Relaxed point defects in Cs2HgSnTe4 (I-42m)

Each is one defect in a periodic cell, named by the atoms that it adds and removes. Nearby atoms may have rearranged, and its site needn't be the most stable one. Unless it was free, the lattice is the bulk crystal's, which may come from another functional.

Te in place of one Cs atom (Cs11Hg6Sn6Te25, charge +1), loosely relaxed in r2SCAN+rVV10:
48
Lattice="-9.0727 9.0727 0 9.0727 9.0727 0 4.5364 4.5364 -11.308" pbc="T T T"
Sn 0.09 9.139 -11.298
Hg 4.471 13.556 -11.302
Cs 9.004 13.558 -11.225
Te 5.135 8.597 -10.71
Te 7.223 10.198 -9.854
Te 5.98 6.115 -9.676
Te 1.547 16.691 -9.605
Te 1.533 7.579 -9.508
Te -1.45 10.627 -9.502
Te 6.027 15.133 -9.385
Te 3.078 12.079 -9.283
Te 12.013 12.126 -9.228
Sn 4.397 4.747 -7.56
Cs 0.053 13.726 -7.619
Cs 4.621 18.139 -7.556
Hg -0.03 8.996 -7.532
Sn 4.555 13.653 -7.53
Cs 8.985 13.735 -7.441
Hg 0.158 17.743 -7.437
Cs 4.39 9.144 -7.314
Te -2.995 12.264 -5.998
Te 2.965 6.111 -5.652
Te 10.496 10.605 -5.721
Te 6.046 12.181 -5.697
Te 3.034 15.164 -5.75
Te 1.447 10.647 -5.632
Te -1.475 7.575 -5.464
Te 7.49 7.576 -5.502
Cs -4.495 9.081 -3.863
Hg -4.423 13.567 -3.89
Sn 9.033 9.174 -3.796
Cs 0.041 13.62 -3.782
Sn 0.05 9.137 -3.748
Cs 4.465 9.211 -3.703
Hg 4.512 13.644 -3.728
Cs 0.064 4.502 -3.501
Te 1.497 7.592 -1.952
Te -1.486 10.62 -1.969
Te -5.88 12.001 -2.007
Te 1.493 16.708 -2.042
Te 6.081 6.105 -1.903
Te 7.536 10.603 -1.923
Te -2.947 6.049 -1.825
Te 3.054 12.154 -1.706
Sn -4.449 13.523 -0.245
Hg -0.347 17.795 -0.167
Cs -4.421 9.016 -0.067
Cs 0.049 13.696 -0.021

Te in place of one Cs atom (Cs11Hg6Sn6Te25, charge +3), relaxed in r2SCAN+rVV10:
48
Lattice="-9.0727 9.0727 0 9.0727 9.0727 0 4.5364 4.5364 -11.308" pbc="T T T"
Sn 0.258 9.045 -11.26
Hg 4.535 13.564 -11.232
Te 1.893 7.392 -9.664
Te 5.872 6.07 -9.617
Te -1.378 10.586 -9.631
Te 7.339 10.579 -9.595
Te 1.4 16.752 -9.526
Te 6.093 15.217 -9.415
Te 2.961 21.104 -9.275
Te 3.062 12.218 -9.185
Sn 4.469 4.619 -7.598
Cs 4.566 9.174 -7.589
Hg 8.85 9.159 -7.613
Cs 8.967 13.629 -7.582
Cs 4.602 18.131 -7.575
Cs -0.004 13.839 -7.528
Sn 4.584 13.793 -7.522
Hg -0.422 9.626 -7.24
Te 2.964 6.105 -5.827
Te -3.061 12.242 -5.829
Te 1.602 19.718 -5.794
Te 6.037 12.187 -5.74
Te 1.548 10.688 -5.552
Te 3.089 15.238 -5.618
Te -1.447 7.657 -5.525
Te 7.545 7.743 -5.388
Hg 4.109 13.191 -3.975
Cs 0.07 4.549 -3.885
Sn 0.304 18.223 -3.908
Hg 4.304 4.579 -3.816
Cs 4.407 9.078 -3.787
Cs -4.424 9.288 -3.818
Cs -0.067 13.622 -3.78
Sn 0.096 9.108 -3.692
Te 1.687 16.618 -2.084
Te 7.641 10.477 -2.001
Te 5.91 5.962 -1.898
Te 1.419 7.466 -1.904
Te -1.434 10.599 -1.939
Te 2.778 3.037 -1.707
Te 3.103 12.157 -1.621
Te -2.13 5.727 -1.167
Te -0.459 3.349 -0.157
Sn 4.387 4.571 -0.01
Cs 4.47 8.931 -0.037
Cs -4.329 9.085 -0.047
Cs -0.074 13.565 -0.008
Hg 0.082 17.424 -0.004

Te in place of one Cs atom (Cs11Hg6Sn6Te25, charge -1), relaxed in r2SCAN+rVV10:
48
Lattice="-9.0727 9.0727 0 9.0727 9.0727 0 4.5364 4.5364 -11.308" pbc="T T T"
Hg 13.422 13.514 -11.278
Te 5.912 10.719 -10.604
Te 1.491 7.521 -9.645
Te -1.511 10.541 -9.593
Te 5.943 6.029 -9.462
Te 5.961 15.052 -9.485
Te 1.776 16.363 -9.514
Te 8.238 10.378 -9.266
Te 2.759 12.17 -9.325
Te 12.032 12.062 -9.197
Cs 4.448 9.023 -7.779
Sn 4.467 13.582 -7.661
Hg -0.103 8.842 -7.642
Cs -0.203 13.613 -7.582
Cs 4.634 18.105 -7.56
Sn -4.509 13.616 -7.527
Cs 9.012 13.741 -7.438
Hg 0.366 17.461 -7.321
Te 1.429 10.64 -5.908
Te 5.98 12.075 -5.862
Te 3.019 15.101 -5.814
Te 3.034 6.018 -5.716
Te -3.061 12.083 -5.692
Te 10.473 10.533 -5.594
Te -1.573 7.552 -5.512
Te -1.576 16.547 -5.451
Cs 4.406 9.146 -3.879
Sn -0.004 9.236 -3.916
Cs -4.661 9.074 -3.799
Hg 4.507 13.545 -3.846
Cs 0.114 13.563 -3.847
Hg 4.411 4.421 -3.734
Sn 8.983 9.093 -3.712
Cs 0.074 4.519 -3.384
Te -1.671 10.726 -2.166
Te 1.379 7.749 -1.993
Te -2.951 15.081 -1.954
Te 1.432 16.641 -1.961
Te -3.054 6.038 -1.936
Te 7.46 10.544 -1.923
Te 3.021 12.065 -1.799
Te -6.007 12.122 -1.588
Cs -4.603 8.995 -0.058
Hg -0.405 9.188 -0.113
Cs 0.018 13.632 -0.055
Sn 4.567 13.622 -0.089
Cs 4.437 8.927 0.001
Sn -4.171 13.466 -0.022

Te in place of one Cs atom (Cs11Hg6Sn6Te25, charge -3), relaxed in r2SCAN+rVV10:
48
Lattice="-9.0727 9.0727 0 9.0727 9.0727 0 4.5364 4.5364 -11.308" pbc="T T T"
Sn 9.044 9.111 -11.275
Hg 13.491 13.516 -11.295
Te 1.531 7.508 -9.61
Te -1.447 10.556 -9.625
Te 5.961 6.084 -9.489
Te 1.531 16.664 -9.494
Te 7.668 10.61 -9.352
Te 6.032 15.121 -9.433
Te 2.91 12.18 -9.212
Te 3.011 21.137 -9.209
Cs 4.551 9.125 -7.777
Cs -0.117 13.735 -7.602
Sn 4.475 13.745 -7.585
Hg 0.105 9.011 -7.528
Sn -4.416 13.613 -7.541
Cs 9.051 13.716 -7.495
Hg 0.029 18.139 -7.499
Cs 4.737 18.137 -7.544
Te 1.596 10.824 -5.929
Te 5.95 12.204 -5.791
Te 2.952 15.291 -5.819
Te 3.11 6.006 -5.737
Te -2.927 12.073 -5.709
Te 7.533 7.557 -5.523
Te 1.574 19.601 -5.52
Te -1.323 7.639 -5.447
Cs 4.409 9.135 -3.886
Cs -4.445 9.061 -3.777
Cs 0.086 13.592 -3.818
Hg 4.378 13.747 -3.816
Cs -0.03 4.406 -3.663
Sn 0.46 9.113 -3.691
Hg -4.574 13.432 -3.741
Sn 0.006 18.105 -3.741
Te -1.441 10.624 -2.087
Te 7.512 10.472 -1.971
Te -3.018 6.006 -1.948
Te 6.003 6.043 -1.855
Te 1.535 16.623 -1.941
Te 3 12.067 -1.78
Te -6.029 12.048 -1.733
Te 1.269 6.924 -1.408
Te 0.024 4.843 -0.067
Hg -0.266 8.974 -0.061
Sn 4.616 13.585 -0.081
Cs 4.435 8.972 -0.031
Cs -4.426 9.073 -0.038
Cs -0.047 13.603 -0.027

Te in place of one Cs atom (Cs11Hg6Sn6Te25, charge +2, atomic moments summing to 0.6 μB), relaxed in r2SCAN+rVV10:
48
Lattice="-9.0727 9.0727 0 9.0727 9.0727 0 4.5364 4.5364 -11.308" pbc="T T T"
Sn 0.201 9.068 -11.271
Te 4.067 8.293 -11.183
Hg 4.567 13.565 -11.225
Te 5.821 6.164 -9.672
Te 1.865 7.494 -9.631
Te -1.418 10.584 -9.597
Te 7.433 10.564 -9.612
Te 1.474 16.702 -9.568
Te 6.114 15.212 -9.397
Te 2.988 21.122 -9.291
Te 3.099 12.187 -9.198
Sn 4.485 4.65 -7.64
Hg 8.907 9.08 -7.635
Cs 4.634 9.182 -7.554
Cs 0.005 13.789 -7.582
Cs 4.557 18.131 -7.576
Cs 9.014 13.6 -7.539
Sn 4.611 13.759 -7.513
Hg -0.45 9.582 -7.228
Te -3.053 12.234 -5.88
Te 2.99 6.087 -5.815
Te 1.523 19.643 -5.752
Te 6.071 12.204 -5.689
Te 1.554 10.634 -5.556
Te 3.082 15.202 -5.641
Te -1.456 7.62 -5.486
Te 7.541 7.576 -5.541
Hg 4.091 13.186 -3.961
Sn 0.126 18.13 -3.906
Cs 0.088 4.472 -3.762
Hg 4.319 4.515 -3.809
Cs 4.482 9.036 -3.778
Cs -4.477 9.273 -3.81
Cs -0.064 13.584 -3.8
Sn 0.105 9.081 -3.675
Te 1.613 16.606 -2.082
Te 7.62 10.459 -2.048
Te 5.978 5.984 -1.933
Te 1.462 7.467 -1.88
Te -1.424 10.58 -1.926
Te 2.885 3.036 -1.71
Te 3.08 12.124 -1.618
Te -2.266 5.829 -1.215
Cs -4.388 9.06 -0.065
Hg -0.12 17.698 -0.144
Sn 4.489 4.571 -0.04
Cs 4.547 8.953 -0.028
Cs -0.061 13.641 -0.016

Te in place of one Cs atom (Cs11Hg6Sn6Te25, charge -2, atomic moments summing to 0.6 μB), relaxed in r2SCAN+rVV10:
48
Lattice="-9.0727 9.0727 0 9.0727 9.0727 0 4.5364 4.5364 -11.308" pbc="T T T"
Sn 9.06 9.099 -11.295
Te 1.5 7.483 -9.566
Te -1.458 10.577 -9.588
Te 5.994 6.047 -9.496
Te 1.528 16.681 -9.501
Te 7.592 10.563 -9.425
Te 6.045 15.127 -9.429
Te 2.924 12.236 -9.167
Te 3.019 21.145 -9.231
Cs 4.513 9.099 -7.79
Sn -4.455 13.642 -7.566
Cs -0.091 13.78 -7.582
Hg 0.083 9.031 -7.498
Hg 9.041 9.074 -7.523
Cs 9.042 13.686 -7.525
Sn 4.524 13.758 -7.545
Cs 4.716 18.119 -7.527
Te 1.601 10.835 -5.916
Te 3.071 6.023 -5.768
Te 6 12.154 -5.802
Te -2.987 12.12 -5.746
Te 3.061 15.245 -5.692
Te 1.586 19.574 -5.58
Te 7.531 7.565 -5.512
Te -1.304 7.638 -5.425
Cs 4.41 9.125 -3.886
Cs -4.408 9.077 -3.762
Hg -4.624 13.465 -3.761
Cs 0.072 13.592 -3.804
Hg 4.488 13.593 -3.787
Sn 0.037 18.107 -3.766
Cs 0.025 4.375 -3.75
Sn 0.471 9.151 -3.698
Te -1.41 10.642 -2.062
Te 7.535 10.468 -2.001
Te 1.554 16.621 -1.959
Te 5.987 6.034 -1.88
Te -2.947 5.942 -1.831
Te 3.014 12.075 -1.771
Te -6.04 12.049 -1.716
Te 1.211 6.972 -1.459
Te -0.174 4.932 -0.175
Hg -0.267 9.027 -0.02
Cs 4.448 8.963 -0.039
Hg 8.97 8.973 -0.015
Cs -4.41 9.064 -0.017
Cs -0.045 13.626 -0.034
Sn 4.575 13.563 -0.005

Te in place of one Hg atom (Cs12Hg5Sn6Te25, charge +2), relaxed in r2SCAN+rVV10:
48
Lattice="-9.0727 9.0727 0 9.0727 9.0727 0 4.5364 4.5364 -11.308" pbc="T T T"
Cs 4.511 9.236 -11.302
Cs 8.984 13.584 -11.305
Cs 4.509 18.063 -11.302
Sn 0.036 18.179 -11.286
Te -1.506 10.607 -9.556
Te 1.511 7.582 -9.543
Te 7.581 10.572 -9.475
Te 1.502 16.653 -9.475
Te 6.065 6.075 -9.381
Te 6.029 15.1 -9.385
Te 3.042 12.116 -9.262
Te 12.093 12.097 -9.214
Hg -0.069 9.022 -7.566
Cs 4.505 9.096 -7.548
Cs 0.024 13.592 -7.542
Sn 4.567 13.645 -7.512
Cs 9.004 13.7 -7.525
Hg -0.069 18.072 -7.547
Cs 4.613 18.077 -7.538
Sn 4.575 4.574 -7.426
Te 3.047 6.063 -5.715
Te 1.492 10.564 -5.657
Te -3.006 12.117 -5.717
Te 6.061 12.105 -5.722
Te 3.032 15.134 -5.719
Te 10.604 10.609 -5.638
Te 7.522 7.524 -5.527
Te -1.503 7.57 -5.528
Sn 0.03 18.154 -3.919
Cs 0.029 4.552 -3.778
Cs -4.507 9.119 -3.778
Sn 0.03 9.101 -3.791
Cs 4.47 9.103 -3.765
Cs 0.016 13.532 -3.777
Hg 4.464 13.535 -3.784
Hg -4.582 13.558 -3.719
Te 1.542 16.603 -2.066
Te 1.51 7.592 -1.993
Te -1.479 10.583 -1.992
Te 7.587 10.557 -1.988
Te -3.046 6.026 -1.898
Te -3.016 15.121 -1.831
Te -6.048 12.094 -1.704
Te 3.031 12.095 -1.74
Sn -4.508 4.573 -0.023
Cs -4.377 9.049 -0.008
Hg -0.053 9.016 -0.002
Te 0.037 18.091 -0.014

Te in place of one Hg atom (Cs12Hg5Sn6Te25, charge +1, atomic moments summing to 0.6 μB), relaxed in r2SCAN+rVV10:
48
Lattice="-9.0727 9.0727 0 9.0727 9.0727 0 4.5364 4.5364 -11.308" pbc="T T T"
Cs 4.525 9.116 -11.28
Sn 9.112 9.116 -11.299
Cs 0.052 13.596 -11.306
Hg 4.502 13.563 -11.297
Cs 9.031 13.602 -11.304
Cs 4.529 18.132 -11.305
Te 1.501 7.586 -9.521
Te -1.504 10.59 -9.519
Te 7.585 10.612 -9.514
Te 1.538 16.666 -9.513
Te 6.039 15.123 -9.372
Te 3.046 12.118 -9.279
Te 6.166 6.175 -9.159
Te 12.133 12.172 -9.171
Hg 9.016 9.02 -7.599
Hg -0.056 9.023 -7.536
Cs 4.476 9.111 -7.537
Cs 0.056 13.557 -7.523
Sn 4.562 13.65 -7.519
Cs 9.023 13.686 -7.513
Cs 4.593 18.112 -7.537
Sn 4.644 4.666 -7.421
Te 3.024 6.059 -5.679
Te 7.488 7.489 -5.692
Te -3.022 12.111 -5.697
Te 6.052 12.115 -5.72
Te 3.034 15.135 -5.713
Te 1.496 10.569 -5.616
Te 10.564 10.584 -5.636
Te -1.504 7.568 -5.498
Sn -0.026 18.068 -3.969
Cs 0.04 4.546 -3.759
Sn 0.032 9.097 -3.76
Cs 4.496 9.071 -3.779
Cs -4.49 9.153 -3.769
Cs -0.02 13.549 -3.807
Hg 4.466 13.543 -3.771
Hg -4.581 13.561 -3.72
Te 1.606 16.56 -2.183
Te 7.566 10.555 -2.05
Te 1.51 7.577 -1.961
Te -1.487 10.574 -1.959
Te -3.043 6.029 -1.862
Te 6.06 6.063 -1.833
Te -6.04 12.103 -1.711
Te 3.018 12.092 -1.743
Te -0.109 17.914 -0.182
Sn -4.524 4.564 -0.008

Cs in place of one Te atom (Cs13Hg6Sn6Te23, charge +1), loosely relaxed in r2SCAN+rVV10:
48
Lattice="-9.0727 9.0727 0 9.0727 9.0727 0 4.5364 4.5364 -11.308" pbc="T T T"
Hg 4.57 13.624 -11.294
Cs 8.977 13.606 -11.226
Cs 4.54 18.056 -11.222
Sn 0.144 18.286 -11.158
Cs -3.239 14.875 -10.676
Te 1.571 7.628 -9.562
Te -1.442 10.641 -9.567
Te 7.565 10.555 -9.381
Te 1.485 16.632 -9.384
Te 6.088 15.149 -9.329
Te 3.087 12.148 -9.211
Te 3.094 21.234 -9.03
Hg -0.019 9.053 -7.561
Cs 4.516 8.999 -7.484
Cs -0.058 13.59 -7.478
Sn 4.617 13.68 -7.491
Cs 9.106 13.69 -7.49
Cs 4.611 18.181 -7.494
Sn 4.832 4.866 -7.375
Hg -0.079 18.06 -7.413
Te 6.082 12.109 -5.74
Te 3.048 15.145 -5.738
Te 2.945 6.1 -5.584
Te 1.532 10.606 -5.646
Te -2.978 12.045 -5.603
Te 1.505 19.636 -5.588
Te -1.476 7.59 -5.522
Te -1.552 16.577 -5.429
Hg 4.389 4.389 -3.893
Sn 0.063 9.122 -3.8
Hg 4.44 13.5 -3.818
Sn 0.027 18.161 -3.753
Cs 0.02 4.475 -3.737
Cs -4.584 9.105 -3.74
Cs 4.516 9.148 -3.718
Cs 0.073 13.579 -3.727
Te -3.016 6.041 -1.977
Te 1.541 7.629 -1.979
Te -1.43 10.601 -1.984
Te 7.584 10.538 -1.902
Te 1.475 16.647 -1.902
Te -2.959 15.178 -1.787
Te 3.058 12.118 -1.722
Te 3.175 3.179 -1.644
Hg -1.102 17.037 -0.481
Sn -4.449 4.617 -0.058
Cs -0.052 4.895 -0.027
Cs -4.166 9.014 -0.032

Cs in place of one Te atom (Cs13Hg6Sn6Te23, charge +3), relaxed in r2SCAN+rVV10:
48
Lattice="-9.0727 9.0727 0 9.0727 9.0727 0 4.5364 4.5364 -11.308" pbc="T T T"
Cs 8.927 13.642 -11.283
Cs 4.58 18.008 -11.291
Sn 0.121 18.254 -11.168
Cs 5.65 5.671 -9.828
Te 1.594 7.649 -9.602
Te -1.413 10.66 -9.615
Te 6.052 15.099 -9.486
Te 7.576 10.586 -9.396
Te 1.519 16.631 -9.396
Te 3.051 12.132 -9.262
Te 11.807 11.807 -9.22
Hg -0.023 9.049 -7.603
Sn 4.612 13.674 -7.585
Cs 8.95 13.854 -7.587
Hg -0.219 17.913 -7.55
Cs 4.778 18.003 -7.575
Cs 4.519 9.154 -7.486
Cs 0.072 13.595 -7.49
Sn -5.464 12.662 -6.691
Te 1.585 19.727 -5.855
Te 6.11 12.158 -5.812
Te 3.087 15.171 -5.819
Te 1.557 10.63 -5.738
Te 3.029 6.061 -5.641
Te -2.998 12.071 -5.631
Te -1.445 7.626 -5.519
Te -1.326 16.812 -5.251
Hg 4.458 13.527 -3.869
Cs 0.017 4.556 -3.793
Cs -4.511 9.085 -3.797
Sn 0.109 9.182 -3.843
Cs 4.588 9.295 -3.731
Hg -4.489 13.639 -3.654
Cs 0.22 13.651 -3.722
Sn 0.263 18.39 -3.561
Te 1.578 7.655 -2.063
Te -1.413 10.656 -2.063
Te -2.993 6.068 -2.041
Te 7.686 10.688 -1.754
Te -5.926 12.216 -1.657
Te 3.079 12.152 -1.743
Te -2.92 15.221 -1.739
Te 1.618 16.752 -1.731
Hg 8.11 8.116 -0.535
Sn -4.407 4.65 -0.112
Cs -0.026 4.939 -0.091
Cs -4.14 9.036 -0.083
Hg -0.051 9.025 -0.082

Cs in place of one Te atom (Cs13Hg6Sn6Te23, charge -1), relaxed in r2SCAN+rVV10:
48
Lattice="-9.0727 9.0727 0 9.0727 9.0727 0 4.5364 4.5364 -11.308" pbc="T T T"
Sn 9.178 9.188 -11.171
Cs 9.008 13.596 -11.229
Cs 4.515 18.074 -11.217
Cs -3.173 14.895 -10.618
Te -1.48 10.671 -9.559
Te 1.609 7.58 -9.544
Te 7.512 10.551 -9.412
Te 6.068 15.141 -9.357
Te 1.447 16.598 -9.393
Te 3.061 12.122 -9.214
Te 2.942 21.057 -9.001
Hg -0.011 9.027 -7.588
Cs 4.512 8.98 -7.488
Cs -0.095 13.58 -7.472
Sn 4.594 13.673 -7.504
Cs 9.052 13.74 -7.481
Cs 4.67 18.135 -7.499
Sn 4.717 4.717 -7.427
Hg 8.991 9.019 -7.344
Te 6.074 12.106 -5.756
Te 1.616 19.759 -5.797
Te 3.029 15.139 -5.742
Te 2.949 6.084 -5.597
Te 1.564 10.637 -5.609
Te -2.997 12.032 -5.581
Te -1.497 7.558 -5.472
Te -1.605 16.523 -5.51
Cs 0.061 4.416 -3.771
Hg 4.579 4.596 -3.823
Cs -4.644 9.13 -3.754
Sn 0.075 9.127 -3.808
Hg 4.43 13.488 -3.805
Sn 9.125 9.147 -3.726
Cs 4.582 9.158 -3.694
Cs 0.075 13.645 -3.714
Te -3.002 6.076 -2.047
Te 1.559 7.622 -1.977
Te -1.436 10.614 -1.992
Te 6.119 6.122 -1.784
Te 1.586 16.58 -1.804
Te 7.526 10.656 -1.737
Te 3.036 12.099 -1.724
Te -5.904 12.239 -1.704
Hg -0.986 17.133 -0.423
Sn -4.434 4.626 -0.055
Cs -4.173 8.991 -0.071
Cs -0.072 4.867 -0.04
Hg 0.004 9.064 -0.007

Cs in place of one Te atom (Cs13Hg6Sn6Te23, charge +2, atomic moments summing to 0.6 μB), loosely relaxed in r2SCAN+rVV10:
48
Lattice="-9.0727 9.0727 0 9.0727 9.0727 0 4.5364 4.5364 -11.308" pbc="T T T"
Cs 8.971 13.623 -11.286
Cs 4.564 18.037 -11.281
Sn 0.1 18.239 -11.154
Cs 5.637 5.649 -9.901
Te 1.591 7.647 -9.591
Te -1.42 10.651 -9.591
Te 6.084 15.16 -9.466
Te 7.589 10.588 -9.374
Te 1.515 16.652 -9.369
Te 11.896 11.897 -9.304
Te 3.088 12.163 -9.285
Hg 0.003 9.067 -7.598
Sn 4.635 13.698 -7.592
Cs 9.028 13.827 -7.573
Cs 4.754 18.077 -7.577
Cs 4.537 9.1 -7.496
Cs 0.022 13.604 -7.495
Hg 8.966 8.964 -7.448
Sn -5.475 12.655 -6.714
Te 6.082 12.138 -5.812
Te 3.071 15.149 -5.818
Te 3.042 6.073 -5.654
Te 1.57 10.633 -5.683
Te 1.641 19.783 -5.706
Te -2.995 12.086 -5.633
Te -1.453 7.619 -5.537
Te -1.41 16.731 -5.326
Hg 4.48 13.55 -3.858
Cs 0.033 4.53 -3.785
Cs -4.534 9.089 -3.78
Sn 0.091 9.159 -3.843
Cs 4.615 9.262 -3.745
Hg -4.527 13.612 -3.677
Cs 0.197 13.676 -3.741
Sn 0.18 18.314 -3.579
Te 1.563 7.636 -2.053
Te -1.434 10.637 -2.06
Te -2.986 6.088 -1.999
Te 6.093 6.091 -1.793
Te 7.617 10.692 -1.767
Te 3.082 12.158 -1.762
Te 1.632 16.68 -1.761
Te 3.111 3.112 -1.615
Hg -0.989 17.146 -0.628
Sn -4.418 4.645 -0.101
Cs 0.002 4.92 -0.078
Cs -4.156 9.066 -0.078
Hg 0.003 9.081 -0.081

Cs in place of one Hg atom (Cs13Hg5Sn6Te24, charge -1), relaxed in r2SCAN+rVV10:
48
Lattice="-9.0727 9.0727 0 9.0727 9.0727 0 4.5364 4.5364 -11.308" pbc="T T T"
Sn 0.037 9.103 -11.3
Hg 4.487 13.552 -11.274
Cs 9.183 13.616 -11.302
Te 7.58 10.606 -9.567
Te 1.539 16.639 -9.566
Te 1.507 7.58 -9.476
Te -1.482 10.576 -9.475
Te 6.051 15.124 -9.44
Te 3.015 12.093 -9.312
Te -2.838 15.292 -8.902
Te 2.845 20.987 -8.826
Hg -0.052 18.083 -7.571
Hg -0.064 9.003 -7.494
Cs 4.534 9.142 -7.507
Sn -4.519 13.617 -7.488
Cs 0.074 13.607 -7.512
Sn 4.553 13.655 -7.539
Cs 8.986 13.68 -7.514
Cs 4.606 18.039 -7.501
Te 3.04 6.064 -5.71
Te 10.562 10.563 -5.695
Te -3.008 12.101 -5.703
Te 6.039 12.126 -5.725
Te 3.041 15.131 -5.687
Te 7.525 7.527 -5.637
Te 1.495 10.557 -5.587
Te -1.51 7.567 -5.445
Sn 9.062 9.063 -3.895
Cs 0.126 4.546 -3.785
Cs 4.467 9.023 -3.809
Cs -4.508 9.209 -3.796
Cs -0.058 13.536 -3.794
Hg 4.467 13.524 -3.776
Hg -4.569 13.574 -3.776
Sn 0.031 9.1 -3.711
Te 7.368 10.796 -2.513
Te 1.713 16.423 -2.517
Te 1.516 7.576 -1.92
Te -1.493 10.584 -1.921
Te -3.001 15.141 -1.852
Te -3.031 6.033 -1.849
Te 3.042 3.047 -1.731
Te 3.024 12.094 -1.706
Cs -0.005 18.127 -0.055
Cs -0.03 4.491 -0.005
Cs -4.587 9.034 -0.004
Sn -4.481 13.656 -0.008
Cs 0.013 13.725 -0.004

Hg in place of one Te atom (Cs12Hg7Sn6Te23, charge +2), loosely relaxed in r2SCAN+rVV10:
48
Lattice="-9.0727 9.0727 0 9.0727 9.0727 0 4.5364 4.5364 -11.308" pbc="T T T"
Sn 0.101 18.233 -11.295
Te 1.584 7.634 -9.614
Te -1.43 10.639 -9.628
Te 7.622 10.603 -9.477
Te 6.02 15.067 -9.532
Te 1.534 16.68 -9.471
Te 2.994 12.077 -9.299
Te 2.829 20.96 -9.23
Hg 5.644 5.704 -9.064
Hg -0.028 9.033 -7.625
Cs 4.589 9.049 -7.559
Sn 4.567 13.635 -7.641
Cs -0.08 13.675 -7.572
Cs 8.948 13.849 -7.593
Hg -0.24 17.9 -7.624
Cs 4.785 18.004 -7.594
Sn -5.449 12.672 -6.67
Te 3.061 15.145 -5.855
Te 1.543 10.627 -5.765
Te 10.644 10.643 -5.844
Te 6.077 12.143 -5.843
Te 2.987 6.05 -5.674
Te -3.013 12.026 -5.646
Te -1.45 7.607 -5.53
Te -1.346 16.795 -5.312
Sn 0.103 9.169 -3.855
Hg 4.509 13.594 -3.876
Cs 0.027 4.551 -3.816
Cs -4.516 9.082 -3.813
Cs 4.558 9.261 -3.773
Cs 0.186 13.625 -3.78
Hg -4.385 13.75 -3.657
Sn 0.219 18.34 -3.574
Te 1.543 7.611 -2.062
Te -1.45 10.618 -2.069
Te -2.973 6.083 -1.979
Te 7.682 10.67 -1.778
Te 3.082 12.146 -1.796
Te -5.941 12.2 -1.782
Te -2.895 15.236 -1.787
Te 1.607 16.733 -1.759
Sn -4.43 4.623 -0.115
Cs 0.057 4.732 -0.052
Hg -0.117 8.953 -0.106
Cs -4.333 9.122 -0.053
Cs 4.457 9.097 -0.034
Cs 0.034 13.531 -0.033
Hg -0.42 17.723 -0.028

Hg in place of one Te atom (Cs12Hg7Sn6Te23, charge +1, atomic moments summing to 0.6 μB), relaxed in r2SCAN+rVV10:
48
Lattice="-9.0727 9.0727 0 9.0727 9.0727 0 4.5364 4.5364 -11.308" pbc="T T T"
Sn 0.094 18.226 -11.294
Te 1.571 7.621 -9.566
Te -1.442 10.626 -9.572
Te 7.624 10.607 -9.484
Te 6.028 15.085 -9.49
Te 1.54 16.686 -9.476
Te 2.904 21.039 -9.353
Te 3.005 12.08 -9.285
Hg 5.599 5.685 -9.139
Hg -0.023 9.036 -7.597
Cs 4.624 9.037 -7.56
Hg 8.964 8.964 -7.551
Sn 4.572 13.637 -7.609
Cs -0.087 13.705 -7.564
Cs 8.978 13.803 -7.577
Cs 4.733 18.037 -7.584
Sn -5.451 12.678 -6.747
Te 6.075 12.142 -5.808
Te 3.058 15.138 -5.822
Te 1.667 19.799 -5.77
Te 3.024 6.079 -5.702
Te 1.545 10.622 -5.714
Te -2.989 12.068 -5.683
Te -1.461 7.601 -5.52
Te -1.406 16.731 -5.422
Cs 0.045 4.536 -3.798
Cs -4.527 9.098 -3.788
Sn 0.089 9.156 -3.827
Cs 4.566 9.206 -3.774
Cs 0.134 13.629 -3.782
Hg 4.515 13.599 -3.835
Hg -4.405 13.735 -3.701
Sn 0.167 18.293 -3.637
Te 1.543 7.614 -2.024
Te -1.454 10.615 -2.03
Te -2.978 6.083 -1.931
Te 7.577 10.678 -1.851
Te 3.085 12.144 -1.774
Te -5.945 12.189 -1.776
Te -2.921 15.213 -1.807
Te 1.624 16.634 -1.84
Hg -0.415 17.716 -0.202
Sn -4.439 4.618 -0.067
Hg -0.102 8.972 -0.067
Cs 0.057 4.661 -0.035
Cs -4.403 9.117 -0.044
Cs 4.497 9.102 -0.028
Cs 0.037 13.564 -0.02

Hg in place of one Cs atom (Cs11Hg7Sn6Te24, charge +1), relaxed in r2SCAN+rVV10:
48
Lattice="-9.0727 9.0727 0 9.0727 9.0727 0 4.5364 4.5364 -11.308" pbc="T T T"
Sn 9.135 9.203 -11.307
Hg 4.483 13.528 -11.293
Hg 4.537 21.669 -11.288
Hg 3.706 6.638 -10.944
Te -1.469 10.621 -9.639
Te 7.61 10.7 -9.55
Te 6.035 6.043 -9.529
Te 1.564 7.696 -9.487
Te 1.526 16.752 -9.492
Te 6.063 15.141 -9.402
Te 3.021 12.147 -9.264
Te 12.042 12.078 -9.14
Cs 4.667 9.149 -7.795
Hg 8.999 9.17 -7.575
Cs 0.008 13.773 -7.573
Sn 4.614 4.629 -7.518
Sn 4.562 13.69 -7.548
Cs 9.011 13.76 -7.464
Cs 4.61 18.113 -7.545
Hg -0.456 9.477 -7.339
Te 3.091 6.123 -5.788
Te -2.974 12.19 -5.763
Te 1.548 10.638 -5.714
Te 6.054 12.178 -5.75
Te 3.053 15.2 -5.739
Te 10.627 10.682 -5.639
Te 7.601 7.65 -5.509
Te -1.465 7.638 -5.444
Cs 4.472 9.13 -3.884
Cs -4.476 9.242 -3.778
Sn 9.144 9.202 -3.836
Cs 0.079 13.613 -3.817
Hg 4.55 13.668 -3.793
Hg 4.431 4.528 -3.748
Sn 0.155 9.162 -3.74
Cs 0.108 4.636 -3.549
Te 7.433 10.708 -2.218
Te 1.615 16.698 -2.087
Te -1.433 10.629 -2.01
Te -2.954 6.114 -1.871
Te 6.092 6.097 -1.895
Te 1.584 7.648 -1.923
Te 3.092 12.136 -1.765
Te 3.021 3.119 -1.677
Sn -4.402 4.593 -0.099
Cs -4.372 9.143 -0.055
Cs 4.571 9.119 -0.012
Cs -0.006 13.45 -0.023
